Relaxed crystal structures

K3NbO4 (Pmn21), relaxed in r2SCAN:
{"group": "Pmn2_1", "cell": {"a": 8.071, "b": 6.972, "c": 6.133}, "sites": [["K", "2a", 0, 0.1564, 0], ["K", "4b", 0.2416, 0.3244, 0.498], ["Nb", "2a", 0, 0.8226, 0.4796], ["O", "2a", 0, 0.0768, 0.5719], ["O", "2a", 0, 0.8203, 0.1786], ["O", "4b", 0.1906, 0.6959, 0.572]]}

Rb3NbO4 (Pmn21), relaxed in r2SCAN:
{"group": "Pmn2_1", "cell": {"a": 8.376, "b": 7.267, "c": 6.4}, "sites": [["Rb", "2a", 0, 0.1528, 0], ["Rb", "4b", 0.2401, 0.3221, 0.4973], ["Nb", "2a", 0, 0.8196, 0.4798], ["O", "2a", 0, 0.0629, 0.5704], ["O", "2a", 0, 0.8183, 0.1907], ["O", "4b", 0.1835, 0.6982, 0.569]]}

K3NbO4 (P63mc), relaxed in r2SCAN:
{"group": "P6_3mc", "cell": {"a": 7.97, "c": 6.308}, "sites": [["K", "6c", 0.1725, 0.8275, 0], ["Nb", "2b", "1/3", "2/3", 0.4903], ["O", "2b", "1/3", "2/3", 0.1979], ["O", "6c", 0.205, 0.795, 0.5821]]}

Li3NbO4 (Pmmn), relaxed in LDA:
{"group": "Pmmn", "origin": 2, "cell": {"a": 4.04, "b": 6.781, "c": 5.822}, "sites": [["Li", "2a", 0.25, 0.25, 0.194], ["Li", "4e", 0.25, 0.5135, 0.6576], ["Nb", "2b", 0.25, 0.75, 0.1624], ["O", "2a", 0.25, 0.25, 0.8379], ["O", "2b", 0.25, 0.75, 0.843], ["O", "4e", 0.25, 0.5151, 0.3255]]}

Li3NbO4 (Pmmn), relaxed in HSE06:
{"group": "Pmmn", "origin": 2, "cell": {"a": 4.074, "b": 6.912, "c": 5.933}, "sites": [["Li", "2a", 0.25, 0.25, 0.1912], ["Li", "4e", 0.25, 0.5143, 0.6585], ["Nb", "2b", 0.25, 0.75, 0.1633], ["O", "2a", 0.25, 0.25, 0.8373], ["O", "2b", 0.25, 0.75, 0.8498], ["O", "4e", 0.25, 0.52, 0.3235]]}
